Relaxed structures: MoTeSe on MoSTe

In the stack, the two sheets are strained by up to about 3% to share a cell.

The stack (Mo14S7Se7Te14), relaxed in r2SCAN+rVV10:
42
Lattice="8.966 0 0 -4.483 7.7648 0 0 0 24.5239" pbc="T T F"
S 3.842 0.739 7.011
S 0.641 1.85 7.011
S 6.405 2.958 7.011
S 3.202 4.068 7.011
S 0 5.177 7.012
S -3.201 6.285 7.011
S 2.56 7.395 7.011
Mo -0.001 0 8.467
Mo 5.764 1.109 8.47
Mo 2.561 2.219 8.469
Mo -0.641 3.329 8.469
Mo 5.124 4.436 8.469
Mo 1.921 5.545 8.469
Mo -1.279 6.656 8.469
Te 3.841 0.742 10.349
Te 0.636 1.85 10.345
Te 6.406 2.958 10.35
Te 3.204 4.066 10.348
Te 0.001 5.177 10.35
Te -3.199 6.288 10.34
Te 2.56 7.39 10.345
Se 4.791 2.757 14.05
Se -0.971 3.866 14.049
Se 7.355 0.544 14.055
Se 1.596 1.648 14.054
Se 2.229 4.979 14.05
Se 5.431 6.084 14.06
Se -0.33 7.194 14.051
Mo 0.31 0.171 15.672
Mo 3.513 1.278 15.672
Mo 6.714 2.39 15.672
Mo 0.951 3.498 15.67
Mo 4.151 4.606 15.672
Mo -1.611 5.715 15.671
Mo 1.591 6.826 15.671
Te 7.355 0.54 17.538
Te 1.591 1.649 17.538
Te 4.793 2.758 17.538
Te -0.971 3.868 17.537
Te 2.231 4.977 17.537
Te 5.433 6.086 17.538
Te -0.33 7.195 17.538
